Relaxed structures from a DFT study of the reaction H2(g) + Br* → H* + HBr(g) (exchange with a surface group; the two bonds swap partners) at a surface Ge atom on Br-covered Ge(111)

They can include metastable forms and reference structures, such as a clean host or a free molecule. Learned potentials proposed many of the starting structures, and made any amorphous part.

A slab (Br9Ge72H11), relaxed in r2SCAN+rVV10 with the first 27 atoms held:
92
Lattice="12.0007 0 0 -6.0004 10.3929 0 0 0 30" pbc="T T F"
H 0 0 6
H 4 0 6
H 8.001 0 6
H -2 3.464 6
H 2 3.464 6
H 6 3.464 6
H -4 6.929 6
H 0 6.929 6
H 4 6.929 6
Ge 0 0 7.54
Ge 4 0 7.54
Ge 8.001 0 7.54
Ge -2 3.464 7.54
Ge 2 3.464 7.54
Ge 6 3.464 7.54
Ge -4 6.929 7.54
Ge 0 6.929 7.54
Ge 4 6.929 7.54
Ge 0 2.309 8.357
Ge 4 2.309 8.357
Ge 8.001 2.309 8.357
Ge -2 5.774 8.357
Ge 2 5.774 8.357
Ge 6 5.774 8.357
Ge -4 9.238 8.357
Ge 0 9.238 8.357
Ge 4 9.238 8.357
Ge 0.003 2.309 10.796
Ge 4.004 2.308 10.793
Ge 8.003 2.308 10.793
Ge -1.996 5.771 10.796
Ge 2.002 5.771 10.796
Ge 6.004 5.768 10.794
Ge -3.993 9.239 10.794
Ge 0.003 9.237 10.793
Ge 3.999 9.239 10.794
Ge 2.006 1.156 11.613
Ge 6.005 1.152 11.61
Ge 10.004 1.155 11.613
Ge 0.005 4.616 11.62
Ge 4.003 4.614 11.613
Ge 8.008 4.614 11.613
Ge -1.992 8.08 11.613
Ge 2.001 8.08 11.613
Ge 6.005 8.081 11.589
Ge 6.008 8.079 14.024
Ge 2.01 1.156 14.061
Ge 6.008 1.15 14.056
Ge 10.006 1.156 14.061
Ge 0.007 4.614 14.07
Ge 4.004 4.61 14.061
Ge 8.011 4.61 14.061
Ge -1.987 8.078 14.061
Ge 2.002 8.078 14.061
Ge -1.988 3.46 14.904
Ge 2.006 3.461 14.904
Ge 6.009 3.458 14.879
Ge -3.998 6.927 14.852
Ge 0.009 6.919 14.904
Ge 4.016 6.927 14.852
Ge -5.991 10.38 14.852
Ge -1.99 10.388 14.879
Ge 2.008 10.388 14.879
Ge 6.013 3.458 17.33
Ge 4.03 6.934 17.292
Ge 7.992 6.935 17.292
Ge -1.987 10.388 17.33
Ge 2.011 10.388 17.33
Ge 6.012 10.366 17.293
Ge -1.985 3.461 17.365
Ge 2.01 3.46 17.366
Ge 0.011 6.919 17.366
Ge 0.013 2.25 18.118
Ge 4.017 2.301 18.121
Ge 8.011 2.301 18.12
Ge -2.036 5.795 18.117
Ge 2.059 5.793 18.117
Ge 6.013 5.769 18.099
Ge -3.989 9.232 18.099
Ge 0.014 9.234 18.121
Ge 4.015 9.231 18.099
H 0.015 4.614 19.08
H 0.016 4.608 19.824
Br 0.019 1.988 20.423
Br 4.02 2.297 20.43
Br 8.016 2.297 20.429
Br 6.017 5.764 20.404
Br -2.256 5.92 20.423
Br 2.29 5.918 20.422
Br -3.985 9.228 20.405
Br 0.017 9.226 20.43
Br 4.016 9.229 20.405

A slab (Br8Ge72H10), relaxed in r2SCAN+rVV10 with the first 27 atoms held:
90
Lattice="12.0007 0 0 -6.0004 10.3929 0 0 0 30" pbc="T T F"
H 0 0 6
H 4 0 6
H 8.001 0 6
H -2 3.464 6
H 2 3.464 6
H 6 3.464 6
H -4 6.929 6
H 0 6.929 6
H 4 6.929 6
Ge 0 0 7.54
Ge 4 0 7.54
Ge 8.001 0 7.54
Ge -2 3.464 7.54
Ge 2 3.464 7.54
Ge 6 3.464 7.54
Ge -4 6.929 7.54
Ge 0 6.929 7.54
Ge 4 6.929 7.54
Ge 0 2.309 8.357
Ge 4 2.309 8.357
Ge 8.001 2.309 8.357
Ge -2 5.774 8.357
Ge 2 5.774 8.357
Ge 6 5.774 8.357
Ge -4 9.238 8.357
Ge 0 9.238 8.357
Ge 4 9.238 8.357
Ge 0.004 2.307 10.794
Ge 4.003 2.307 10.794
Ge 8.003 2.308 10.794
Ge -1.997 5.773 10.794
Ge 2.003 5.772 10.793
Ge 6.003 5.773 10.794
Ge -3.997 9.237 10.797
Ge 0.002 9.236 10.794
Ge 4.004 9.236 10.794
Ge 2.005 1.152 11.615
Ge 6.004 1.152 11.61
Ge 10.006 1.152 11.61
Ge 0.004 4.616 11.608
Ge 4.005 4.616 11.607
Ge 8.005 4.617 11.61
Ge -1.996 8.081 11.615
Ge 2.005 8.082 11.608
Ge 6.005 8.081 11.615
Ge 6.006 1.15 14.056
Ge 2.007 1.154 14.064
Ge 10.008 1.15 14.056
Ge 0.008 4.614 14.052
Ge 4.007 4.615 14.051
Ge 8.007 4.616 14.056
Ge -1.99 8.077 14.063
Ge 2.007 8.079 14.052
Ge 6.005 8.078 14.063
Ge -1.991 3.459 14.873
Ge 2.009 3.465 14.878
Ge 6.009 3.459 14.873
Ge -3.992 6.923 14.882
Ge 0.013 6.92 14.877
Ge 4.005 6.921 14.877
Ge -5.992 10.388 14.883
Ge -1.991 10.387 14.883
Ge 2.009 10.387 14.873
Ge -1.991 3.459 17.324
Ge 2.01 3.488 17.325
Ge 6.01 3.46 17.324
Ge -3.99 6.923 17.337
Ge 0.036 6.909 17.324
Ge 3.985 6.909 17.324
Ge -5.99 10.388 17.337
Ge -1.989 10.388 17.337
Ge 2.01 10.388 17.323
Ge 0.019 2.312 18.099
Ge 4.004 2.312 18.1
Ge 8.011 2.304 18.106
Ge -1.977 5.77 18.099
Ge 6.001 5.771 18.099
Ge -3.988 9.232 18.117
Ge 0.015 9.221 18.099
Ge 4.008 9.221 18.098
Ge 2.012 5.768 18.174
H 2.016 5.767 19.704
Br 3.989 2.347 20.413
Br 8.02 2.298 20.416
Br 0.047 2.352 20.412
Br -1.926 5.761 20.412
Br 5.957 5.761 20.413
Br -3.985 9.227 20.427
Br 0.048 9.176 20.412
Br 3.985 9.176 20.411
